Relaxed structures: R-3c LaAlO3(11-20) on F-43m ZnTe(110)

2 cells of LaAlO3(11-20) on 3 of ZnTe(110), with [2-201] along [1-1-2]; the film is strained by −1.2% and −1.5% in the plane and +0.8% along its normal. The learned potential PET-MAD placed the film on the substrate, for up to three pairs of terminations. DFT then relaxed up to 6 Å on each side of the interface, with the rest of the substrate held and the rest of the film rigid, and the same atoms of each slab alone.

The strained slab of R-3c LaAlO3(11-20) alone (28 Al, 28 La and 84 O atoms), relaxed in r2SCAN+rVV10:
140
Lattice="4.303 6.0853 0 -8.606 6.0853 0 0 0 32" pbc="T T F"
O 0.24 3.2 6.866
O -4.063 6.243 6.866
O -0.281 8.184 6.866
O -4.584 11.227 6.866
La -0.02 1.129 7.846
La -4.323 4.171 7.846
La 2.131 4.171 7.795
O -0.019 5.692 7.772
La -2.172 7.214 7.794
O -4.322 8.735 7.772
O -2.172 2.651 7.9
O -6.475 5.693 7.901
Al -0.916 4.065 7.974
Al -5.219 7.108 7.974
Al 0.876 7.32 7.974
Al -3.427 10.363 7.974
O -2.218 5.025 9.016
O 2.178 6.362 9.016
O -6.521 8.067 9.016
O -2.125 9.404 9.016
O -0.1 3.533 9.48
O -4.402 6.577 9.48
O 0.058 7.85 9.48
O -4.245 10.893 9.48
O -0.019 1.128 10.482
O -4.323 4.171 10.482
La -2.172 2.649 10.597
Al 1.049 2.645 10.599
La -6.475 5.692 10.597
Al -3.254 5.688 10.599
La -0.021 5.692 10.626
Al 3.213 5.698 10.599
La -4.323 8.735 10.626
Al -1.09 8.74 10.598
O 2.13 4.172 10.695
O -2.172 7.214 10.696
O -2.139 4.812 11.84
O 2.098 6.573 11.841
O -6.441 7.855 11.84
O -2.205 9.616 11.841
O 0.016 3.276 12.072
O -4.287 6.319 12.072
O -0.057 8.109 12.071
O -4.36 11.151 12.071
O -0.022 5.693 13.155
O -4.325 8.736 13.155
La -0.02 1.129 13.313
La -4.323 4.172 13.313
Al -1.097 4.171 13.304
La 2.132 4.172 13.297
Al -5.4 7.214 13.304
La -2.171 7.215 13.297
Al 1.054 7.214 13.304
Al -3.248 10.257 13.304
O -2.173 2.65 13.451
O -6.476 5.692 13.451
O -2.151 5.039 14.603
O 2.107 6.348 14.606
O -6.454 8.082 14.603
O -2.196 9.391 14.606
O 0.001 3.521 14.701
O -4.302 6.563 14.701
O -0.044 7.869 14.698
O -4.347 10.911 14.698
O -0.022 1.129 15.851
O -4.325 4.172 15.851
La -2.171 2.651 15.993
Al 1.054 2.65 16
La -6.474 5.693 15.993
Al -3.248 5.693 16
La -0.02 5.693 16.009
Al 3.206 5.693 16
La -4.323 8.736 16.009
Al -1.097 8.735 16
O 2.13 4.171 16.148
O -2.173 7.214 16.148
O -2.196 4.827 17.302
O 2.152 6.561 17.299
O -6.499 7.869 17.302
O -2.151 9.603 17.299
O -0.044 3.305 17.394
O -4.347 6.347 17.394
O 0.001 8.085 17.397
O -4.302 11.127 17.397
O -0.022 5.693 18.547
O -4.325 8.736 18.547
La -0.02 1.129 18.706
La -4.323 4.172 18.706
Al -1.097 4.171 18.696
La 2.132 4.172 18.689
Al -5.4 7.214 18.696
La -2.171 7.215 18.689
Al 1.054 7.214 18.697
Al -3.248 10.257 18.697
O -2.173 2.65 18.844
O -6.476 5.692 18.844
O -2.209 5.062 19.926
O 2.164 6.323 19.927
O -6.512 8.105 19.926
O -2.139 9.366 19.927
O -0.051 3.53 20.143
O -4.354 6.573 20.143
O 0.008 7.859 20.142
O -4.294 10.902 20.142
O -0.025 1.131 21.289
O -4.327 4.174 21.289
La -2.171 2.652 21.36
Al 1.055 2.657 21.393
La -6.474 5.695 21.36
Al -3.248 5.699 21.393
La -0.02 5.694 21.389
Al 3.203 5.688 21.392
La -4.323 8.737 21.389
Al -1.1 8.731 21.392
O 2.131 4.171 21.498
O -2.172 7.214 21.498
O -2.101 4.81 22.512
O 2.053 6.575 22.511
O -6.404 7.853 22.512
O -2.25 9.618 22.511
O 0.019 3.323 22.958
O -4.284 6.366 22.958
O -0.063 8.069 22.961
O -4.366 11.112 22.961
Al -1.277 4.28 24.017
Al 1.233 7.111 24.016
Al -5.58 7.323 24.017
Al -3.07 10.154 24.016
La 2.13 4.176 24.129
O -0.024 5.696 24.095
La -2.173 7.218 24.129
O -4.327 8.738 24.095
La -0.02 1.132 24.185
O -2.171 2.652 24.233
La -4.323 4.174 24.185
O -6.474 5.694 24.233
O -2.445 5.151 25.125
O 2.399 6.237 25.124
O -6.748 8.193 25.125
O -1.904 9.28 25.124

The interface (28 Al, 28 La, 84 O, 27 Te and 27 Zn atoms), relaxed in r2SCAN+rVV10:
194
Lattice="4.303 6.0853 0 -8.606 6.0853 0 0 0 51.2" pbc="T T F"
Te -2.155 4.4 6.864
Te 2.148 4.4 6.864
Te -2.155 10.485 6.864
Zn -4.308 5.62 7.592
Zn -0.005 5.62 7.592
Zn -4.308 11.705 7.592
Zn -2.153 3.059 9.124
Zn 2.15 3.059 9.124
Zn -2.153 9.144 9.124
Te -0.003 1.528 9.229
Te -4.306 7.613 9.229
Te -0.003 7.614 9.229
Te -2.151 4.547 11.333
Te 2.152 4.547 11.333
Te -2.151 10.633 11.333
Zn -4.302 6.075 11.376
Zn 0.001 6.075 11.376
Zn -4.302 12.16 11.376
Te 0 1.521 13.499
Zn -2.151 3.043 13.499
Zn 2.151 3.043 13.499
Te -4.303 7.607 13.499
Te 0 7.607 13.499
Zn -2.151 9.128 13.499
Zn 0 0 15.65
Te -6.454 4.564 15.65
Te -2.151 4.564 15.65
Te 2.151 4.564 15.65
Zn -4.303 6.085 15.65
Zn 0 6.085 15.65
Te 0 1.521 17.802
Zn -2.151 3.043 17.802
Zn 2.151 3.043 17.802
Te -4.303 7.607 17.802
Te 0 7.607 17.802
Zn -2.151 9.128 17.802
Te -2.135 4.57 19.881
Te 2.112 4.598 19.922
Zn -4.262 6.085 19.941
Te -6.412 4.581 19.986
Zn -0.024 6.148 20.005
Zn -4.302 12.155 19.959
Zn -6.482 9.038 21.941
Zn -2.275 3.008 21.956
Te -4.232 7.761 21.968
Te -0.083 1.519 22.111
Zn -2.005 9.192 22.18
Te 0.016 7.501 22.271
Te -2.442 4.756 23.872
Zn -0.01 5.448 24.112
Zn -4.346 12.011 24.102
Te 2.241 4.173 24.245
Te -6.311 4.738 24.331
Zn -4.332 6.632 24.292
O -4.394 7.867 25.866
O 0.072 0.269 26.026
O -0.203 5.247 26.107
O -4.067 3.093 26.184
O -0.076 2.681 27.005
La -2.189 4.145 27.032
La -6.488 7.19 26.968
La -4.305 10.192 27
O -4.281 5.619 27.111
Al -5.277 4.044 27.151
Al 0.923 4.265 27.179
Al -3.375 7.221 27.237
La -0.025 7.238 27.23
O -2.214 8.682 27.228
Al -0.975 1.07 27.258
O 2.14 5.721 27.276
O 2.175 3.264 28.199
O -6.562 5.04 28.207
O -2.14 6.338 28.349
O -2.21 2 28.352
O -4.335 7.844 28.597
O -0.037 0.517 28.655
O -4.454 3.509 28.721
O 0.043 4.787 28.685
O -4.341 10.246 29.636
Al -7.574 5.682 29.806
La -4.339 5.668 29.837
La 2.132 5.687 29.843
O -0.019 7.191 29.763
Al -5.396 8.717 29.803
La -2.193 8.713 29.844
La -0.03 2.649 29.857
Al -3.281 2.653 29.866
Al -1.088 5.664 29.855
O -2.193 4.163 29.973
O -6.475 7.196 29.954
O -2.187 1.788 31.146
O 2.138 3.495 31.108
O -6.501 4.812 31.107
O -2.168 6.53 31.146
O -0.048 0.227 31.238
O -4.307 8.082 31.222
O -4.348 3.283 31.269
O -0.014 5.017 31.255
O -0.03 2.634 32.388
O -4.333 5.677 32.388
Al -1.106 1.113 32.537
Al -5.409 4.156 32.537
La -2.182 4.158 32.53
Al 1.046 4.156 32.537
La -6.485 7.2 32.53
Al -3.257 7.198 32.537
La -0.031 7.2 32.546
La -4.333 10.243 32.546
O 2.121 5.677 32.685
O -2.182 8.72 32.685
O 0.064 0.408 33.836
O -4.239 3.451 33.836
O -0.122 4.86 33.839
O -4.425 7.902 33.839
O -2.086 1.932 33.934
O 2.029 3.338 33.931
O -6.389 4.974 33.934
O -2.274 6.381 33.931
O -0.03 7.198 35.084
O -4.333 10.241 35.084
Al -3.257 2.635 35.233
La -0.03 2.636 35.243
Al -7.56 5.677 35.233
La -4.333 5.679 35.243
Al -1.106 5.677 35.233
La 2.121 5.679 35.226
Al -5.409 8.72 35.233
La -2.182 8.722 35.226
O -2.182 4.156 35.381
O -6.485 7.198 35.381
O -0.122 0.296 36.535
O -4.425 3.338 36.535
O 0.064 4.973 36.533
O -4.239 8.015 36.533
O -2.274 1.817 36.627
O 2.217 3.453 36.63
O -6.577 4.86 36.627
O -2.086 6.496 36.63
O -0.03 2.634 37.78
O -4.333 5.677 37.78
Al -1.106 1.113 37.93
Al -5.409 4.156 37.93
La -2.182 4.158 37.922
Al 1.046 4.156 37.93
La -6.485 7.2 37.922
Al -3.257 7.198 37.93
La -0.031 7.2 37.939
La -4.333 10.243 37.939
O 2.121 5.677 38.077
O -2.182 8.72 38.077
O -2.173 1.986 39.208
O 2.114 3.282 39.206
O -6.476 5.029 39.208
O -2.189 6.325 39.206
O -0.023 0.444 39.328
O -4.326 3.486 39.328
O -0.035 4.825 39.329
O -4.338 7.868 39.329
O -0.029 7.198 40.515
O -4.332 10.241 40.515
Al -3.246 2.634 40.626
La -0.029 2.636 40.622
Al -7.549 5.677 40.626
La -4.332 5.679 40.622
Al -1.115 5.677 40.626
La 2.122 5.679 40.595
Al -5.418 8.719 40.626
La -2.181 8.722 40.595
O -2.179 4.154 40.737
O -6.482 7.197 40.737
O -2.121 1.751 41.766
O 2.061 3.517 41.766
O -6.424 4.794 41.766
O -2.241 6.559 41.766
O 0.001 0.268 42.176
O -4.302 3.311 42.176
O -0.057 5.002 42.175
O -4.36 8.045 42.175
Al -1.287 1.22 43.259
O -0.03 2.635 43.335
Al 1.231 4.049 43.259
Al -5.59 4.263 43.259
O -4.333 5.677 43.335
Al -3.072 7.091 43.259
La -2.181 4.157 43.36
La -6.484 7.2 43.36
La -0.027 7.199 43.417
La -4.33 10.242 43.417
O 2.124 5.676 43.483
O -2.179 8.719 43.483
O -2.456 2.098 44.365
O -6.759 5.141 44.365
O -1.905 6.213 44.366
O -6.208 9.256 44.366

The strained slab of R-3c LaAlO3(11-20) alone (28 Al, 28 La and 84 O atoms), relaxed in r2SCAN+rVV10:
140
Lattice="4.303 6.0853 0 -8.606 6.0853 0 0 0 32" pbc="T T F"
O -4.063 3.182 6.858
O -0.294 5.139 6.858
O -8.366 6.225 6.858
O -4.597 8.182 6.858
O -0.026 2.639 7.753
La -2.178 4.161 7.795
O -4.329 5.682 7.753
La -6.481 7.204 7.794
La -0.027 7.204 7.849
La -4.329 10.246 7.849
O 2.125 5.683 7.895
O -2.179 8.726 7.895
Al -0.917 1.01 7.963
Al -5.221 4.053 7.963
Al 0.865 4.269 7.964
Al -3.439 7.311 7.964
O -2.21 1.967 9.034
O 2.158 3.312 9.034
O -6.513 5.01 9.035
O -2.145 6.355 9.034
O -0.091 0.482 9.458
O -4.394 3.524 9.458
O 0.037 4.796 9.458
O -4.266 7.839 9.458
O -0.026 7.203 10.472
O -4.329 10.246 10.472
Al -3.269 2.641 10.599
La -0.027 2.64 10.623
Al -7.572 5.684 10.599
La -4.33 5.682 10.623
Al -1.087 5.681 10.599
La 2.124 5.683 10.599
Al -5.39 8.724 10.599
La -2.179 8.725 10.599
O -2.179 4.162 10.705
O -6.482 7.204 10.706
O -2.184 1.784 11.89
O 2.13 3.497 11.889
O -6.487 4.827 11.89
O -2.173 6.539 11.889
O -0.037 0.241 12.021
O -4.34 3.284 12.021
O -0.019 5.037 12.022
O -4.321 8.08 12.022
O -0.027 2.639 13.154
O -4.33 5.682 13.154
Al -1.103 1.118 13.304
Al -5.406 4.161 13.304
La -2.179 4.163 13.297
Al 1.049 4.161 13.304
La -6.482 7.205 13.297
Al -3.254 7.203 13.304
La -0.027 7.205 13.313
La -4.33 10.247 13.313
O 2.124 5.682 13.451
O -2.179 8.725 13.451
O 0.067 0.413 14.603
O -4.236 3.456 14.603
O -0.119 4.865 14.606
O -4.422 7.907 14.606
O -2.083 1.937 14.7
O 2.032 3.343 14.698
O -6.386 4.979 14.7
O -2.271 6.386 14.698
O -0.027 7.203 15.851
O -4.33 10.246 15.851
Al -3.254 2.639 16
La -0.027 2.641 16.009
Al -7.557 5.682 16
La -4.33 5.684 16.009
Al -1.103 5.682 16
La 2.124 5.684 15.993
Al -5.406 8.725 16
La -2.179 8.727 15.993
O -2.179 4.161 16.147
O -6.482 7.203 16.147
O -0.119 0.301 17.302
O -4.422 3.343 17.302
O 0.067 4.977 17.299
O -4.236 8.02 17.299
O -2.271 1.822 17.394
O 2.22 3.458 17.397
O -6.574 4.865 17.394
O -2.083 6.501 17.397
O -0.027 2.639 18.547
O -4.33 5.682 18.547
Al -1.103 1.118 18.696
Al -5.406 4.161 18.696
La -2.179 4.163 18.689
Al 1.049 4.161 18.696
La -6.482 7.205 18.689
Al -3.254 7.203 18.696
La -0.027 7.205 18.706
La -4.33 10.247 18.706
O 2.124 5.682 18.843
O -2.179 8.725 18.843
O -2.17 1.991 19.974
O 2.117 3.287 19.973
O -6.473 5.034 19.974
O -2.186 6.33 19.973
O -0.02 0.449 20.095
O -4.323 3.491 20.095
O -0.032 4.83 20.096
O -4.335 7.873 20.096
O -0.026 7.203 21.282
O -4.329 10.245 21.282
Al -3.243 2.639 21.393
La -0.026 2.641 21.388
Al -7.546 5.681 21.393
La -4.329 5.684 21.388
Al -1.112 5.682 21.393
La 2.125 5.684 21.362
Al -5.415 8.724 21.393
La -2.178 8.727 21.362
O -2.176 4.159 21.504
O -6.479 7.202 21.504
O -2.118 1.756 22.533
O 2.064 3.521 22.533
O -6.421 4.798 22.533
O -2.238 6.564 22.533
O 0.004 0.273 22.942
O -4.299 3.316 22.942
O -0.054 5.007 22.942
O -4.357 8.05 22.942
Al -1.284 1.225 24.026
Al 1.234 4.053 24.026
Al -5.587 4.268 24.026
Al -3.069 7.096 24.026
O -0.027 2.64 24.102
La -2.178 4.162 24.127
O -4.33 5.682 24.102
La -6.481 7.205 24.127
O 2.127 5.681 24.25
La -0.024 7.204 24.184
O -2.176 8.723 24.25
La -4.327 10.247 24.184
O -2.453 2.103 25.131
O -6.756 5.146 25.131
O -1.902 6.218 25.132
O -6.205 9.261 25.132

The interface (28 Al, 28 La, 84 O, 27 Te and 27 Zn atoms), relaxed in r2SCAN+rVV10:
194
Lattice="4.303 6.0853 0 -8.606 6.0853 0 0 0 51.2" pbc="T T F"
Te -2.155 4.4 6.768
Te 2.148 4.4 6.768
Te -2.155 10.485 6.768
Zn -4.308 5.62 7.496
Zn -0.005 5.62 7.496
Zn -4.308 11.705 7.496
Zn -2.153 3.059 9.029
Zn 2.15 3.059 9.029
Zn -2.153 9.144 9.029
Te -0.003 1.528 9.134
Te -4.306 7.613 9.134
Te -0.003 7.614 9.134
Te -2.151 4.547 11.237
Te 2.152 4.547 11.237
Te -2.151 10.633 11.237
Zn -4.302 6.075 11.281
Zn 0.001 6.075 11.281
Zn -4.302 12.16 11.281
Te 0 1.521 13.403
Zn -2.151 3.043 13.403
Zn 2.151 3.043 13.403
Te -4.303 7.607 13.403
Te 0 7.607 13.403
Zn -2.151 9.128 13.403
Zn 0 0 15.555
Te -6.454 4.564 15.555
Te -2.151 4.564 15.555
Te 2.151 4.564 15.555
Zn -4.303 6.085 15.555
Zn 0 6.085 15.555
Te 0 1.521 17.706
Zn -2.151 3.043 17.706
Zn 2.151 3.043 17.706
Te -4.303 7.607 17.706
Te 0 7.607 17.706
Zn -2.151 9.128 17.706
Te -2.142 4.592 19.819
Te 2.14 4.58 19.777
Zn -4.284 12.114 19.814
Te -6.424 4.551 19.915
Zn -4.28 6.112 19.89
Zn -0.013 6.141 19.883
Zn -6.355 8.959 21.75
Te 0.026 1.516 21.895
Zn -2.099 2.974 21.855
Te -0.067 7.737 22.039
Te -4.19 7.526 22.127
Zn -2.271 9.338 22.24
Zn 0.109 5.622 23.491
Te 2.285 4.402 23.777
Te -1.964 4.26 24.13
Zn 4.005 6.263 24.105
Zn -4.073 5.892 24.266
Te -6.61 4.914 24.368
O -3.333 6.277 26.038
O 3.409 6.392 26.012
O -0.738 9.108 26.242
O 1.248 2.985 26.325
O 0.931 5.634 26.946
La -5.431 10.143 26.985
La -1.172 7.074 27.071
O -3.373 8.677 27.062
La -3.288 4.045 27.234
La -7.573 7.042 27.234
Al -2.074 9.999 27.244
Al 0.092 3.956 27.322
Al 2.204 6.996 27.272
O -1.221 2.581 27.357
O -5.465 5.584 27.4
Al -4.256 7.054 27.357
O -1.11 4.93 28.414
O -5.449 7.98 28.415
O 0.937 7.765 28.454
O -3.35 10.813 28.48
O 3.089 6.2 28.611
O -3.239 6.455 28.699
O -1.253 9.286 28.716
O 0.991 3.461 28.81
O -3.26 4.027 29.763
O -7.582 7.077 29.766
La -1.115 2.507 29.94
La -5.43 5.528 29.946
Al -2.175 5.552 29.924
La 1.026 5.582 29.949
Al -6.493 8.604 29.932
La -3.285 8.635 29.934
Al -0.05 8.587 29.921
Al -4.349 11.623 29.904
O -1.077 7.043 30.106
O -5.383 10.089 30.115
O -1.115 4.652 31.196
O -5.427 7.693 31.195
O 3.241 6.397 31.263
O 1.102 7.925 31.271
O -1.044 9.436 31.299
O -3.199 10.965 31.269
O 1.047 3.13 31.387
O -3.265 6.18 31.35
O 1.036 5.549 32.48
O -3.267 8.592 32.48
La -3.265 4.028 32.639
Al -0.04 4.028 32.63
La -7.568 7.071 32.639
Al -4.343 7.07 32.63
La -1.113 7.071 32.623
Al 2.112 7.071 32.63
La -5.416 10.114 32.623
Al -2.191 10.113 32.63
O -1.115 2.506 32.777
O -5.418 5.549 32.777
O -1.094 4.896 33.929
O 3.165 6.204 33.932
O -5.397 7.938 33.929
O -1.138 9.247 33.932
O 1.059 3.377 34.026
O -3.244 6.419 34.026
O 1.013 7.725 34.024
O -3.289 10.768 34.024
O -3.267 4.028 35.177
O -7.57 7.071 35.177
La -1.113 2.507 35.319
La -5.416 5.55 35.319
Al -2.191 5.549 35.326
La 1.038 5.549 35.335
Al -6.494 8.592 35.326
La -3.265 8.592 35.335
Al -0.04 8.592 35.326
Al -4.343 11.634 35.326
O -1.115 7.07 35.473
O -5.418 10.113 35.473
O -1.138 4.683 36.628
O 3.209 6.417 36.625
O -5.441 7.726 36.628
O -1.094 9.46 36.625
O 1.013 3.161 36.72
O -3.289 6.204 36.72
O 1.059 7.941 36.723
O -3.244 10.983 36.723
O 1.036 5.549 37.873
O -3.267 8.592 37.873
La -3.265 4.028 38.032
Al -0.04 4.028 38.022
La -7.568 7.071 38.032
Al -4.343 7.07 38.022
La -1.113 7.071 38.015
Al 2.112 7.071 38.022
La -5.416 10.114 38.015
Al -2.191 10.113 38.022
O -1.115 2.506 38.17
O -5.418 5.549 38.17
O 1.095 3.334 39.347
O 3.201 6.199 39.282
O -3.208 6.377 39.347
O -1.102 9.242 39.282
O -1.058 4.865 39.369
O 1.031 7.713 39.432
O -5.361 7.908 39.369
O -3.272 10.756 39.432
O -3.233 4.003 40.594
O -7.536 7.046 40.594
La -1.132 2.533 40.678
La -5.435 5.576 40.678
Al -2.188 5.553 40.72
La 1.024 5.552 40.713
Al -6.491 8.595 40.72
La -3.279 8.595 40.713
Al -0.036 8.584 40.721
Al -4.339 11.627 40.721
O -1.126 7.079 40.839
O -5.429 10.122 40.839
O 0.922 3.232 41.929
O -3.381 6.275 41.929
O 3.147 6.445 41.889
O -1.156 9.487 41.889
O -1.159 4.762 42.158
O -5.462 7.804 42.158
O 1.019 7.907 42.205
O -3.284 10.95 42.205
Al 2.247 7.01 43.349
Al -2.056 10.053 43.349
Al 0.075 3.919 43.362
Al -4.228 6.962 43.362
La -3.3 4.061 43.494
O 0.923 5.626 43.477
La -7.603 7.104 43.494
La -1.154 7.101 43.453
O -3.38 8.668 43.477
La -5.457 10.144 43.453
O -1.26 2.617 43.65
O -5.563 5.659 43.65
O 3.437 6.117 44.431
O -0.866 9.16 44.431
O 1.312 3.097 44.457
O -2.991 6.139 44.457

The strained slab of R-3c LaAlO3(11-20) alone (28 Al, 28 La and 84 O atoms), relaxed in r2SCAN+rVV10:
140
Lattice="4.303 6.0853 0 -8.606 6.0853 0 0 0 32" pbc="T T F"
O 1.284 3.068 6.887
O -3.019 6.11 6.887
O 3.465 6.142 6.861
O -0.837 9.185 6.861
O 0.907 5.646 7.672
O -3.396 8.689 7.673
La -3.288 4.041 7.844
La -7.591 7.083 7.844
La -1.134 7.088 7.791
La -5.437 10.131 7.791
O -1.217 2.575 7.858
O -5.52 5.617 7.858
Al 0.11 3.957 7.969
Al 2.239 6.948 7.957
Al -4.193 6.999 7.969
Al -2.064 9.991 7.957
O -1.118 4.862 9.104
O 0.994 7.792 9.145
O -5.42 7.904 9.104
O -3.309 10.835 9.145
O 1.008 3.402 9.43
O 3.077 6.264 9.39
O -3.294 6.445 9.43
O -1.226 9.307 9.39
O -3.264 4.027 10.458
O -7.567 7.07 10.458
La -1.12 2.502 10.6
La -5.424 5.544 10.6
Al -2.179 5.535 10.596
La 1.024 5.567 10.632
Al -6.482 8.578 10.596
La -3.279 8.61 10.632
Al -0.029 8.591 10.597
Al -4.332 11.633 10.597
O -1.07 7.038 10.732
O -5.373 10.081 10.732
O -1.111 4.656 11.878
O -5.414 7.698 11.878
O 1.11 7.905 11.941
O -3.193 10.948 11.941
O 1.058 3.143 12.041
O -3.245 6.185 12.041
O 3.262 6.373 11.976
O -1.041 9.416 11.976
O 1.042 5.545 13.155
O -3.261 8.587 13.155
La -3.259 4.023 13.313
Al -0.033 4.023 13.304
La -7.562 7.066 13.313
Al -4.336 7.066 13.304
La -1.107 7.066 13.297
Al 2.119 7.066 13.304
La -5.41 10.109 13.297
Al -2.184 10.108 13.304
O -1.109 2.501 13.451
O -5.412 5.544 13.451
O -1.087 4.891 14.603
O 3.171 6.2 14.606
O -5.39 7.934 14.603
O -1.131 9.242 14.606
O 1.065 3.372 14.701
O -3.237 6.415 14.701
O 1.02 7.72 14.698
O -3.283 10.763 14.698
O -3.261 4.023 15.851
O -7.564 7.066 15.851
La -1.107 2.502 15.993
La -5.41 5.545 15.993
Al -2.184 5.544 16
La 1.044 5.544 16.009
Al -6.487 8.587 16
La -3.259 8.587 16.009
Al -0.033 8.587 16
Al -4.336 11.63 16
O -1.109 7.065 16.148
O -5.412 10.108 16.148
O -1.131 4.678 17.302
O 3.216 6.412 17.299
O -5.434 7.721 17.302
O -1.087 9.455 17.299
O 1.02 3.156 17.394
O -3.283 6.199 17.394
O 1.065 7.936 17.397
O -3.237 10.979 17.397
O 1.042 5.545 18.547
O -3.261 8.587 18.547
La -3.259 4.023 18.706
Al -0.033 4.023 18.696
La -7.562 7.066 18.706
Al -4.336 7.066 18.696
La -1.107 7.066 18.689
Al 2.119 7.066 18.697
La -5.41 10.109 18.689
Al -2.184 10.108 18.697
O -1.109 2.501 18.844
O -5.412 5.544 18.844
O 1.101 3.33 20.021
O -1.051 4.86 20.044
O 3.207 6.194 19.956
O -3.201 6.372 20.021
O -5.354 7.903 20.044
O -1.096 9.237 19.956
O 1.038 7.708 20.106
O -3.265 10.751 20.106
O -3.227 3.998 21.268
O -7.53 7.041 21.268
La -1.125 2.528 21.352
Al -2.182 5.548 21.394
La 1.031 5.547 21.387
La -5.428 5.571 21.352
Al -6.485 8.591 21.394
La -3.272 8.59 21.387
Al -0.029 8.579 21.395
Al -4.332 11.622 21.395
O -1.119 7.074 21.513
O -5.422 10.117 21.513
O 0.928 3.227 22.603
O -3.375 6.27 22.603
O 3.154 6.44 22.563
O -1.149 9.482 22.563
O -1.153 4.757 22.832
O -5.456 7.799 22.832
O 1.026 7.903 22.879
O -3.277 10.945 22.879
Al 0.082 3.914 24.036
Al -4.221 6.957 24.036
Al 2.253 7.005 24.023
Al -2.05 10.048 24.023
La -1.148 7.097 24.127
La -5.451 10.139 24.127
La -3.293 4.056 24.168
O 0.93 5.621 24.151
La -7.596 7.099 24.168
O -3.373 8.664 24.151
O -1.253 2.612 24.324
O -5.556 5.655 24.324
O 1.318 3.092 25.131
O -2.985 6.135 25.131
O 3.444 6.113 25.105
O -0.859 9.155 25.105
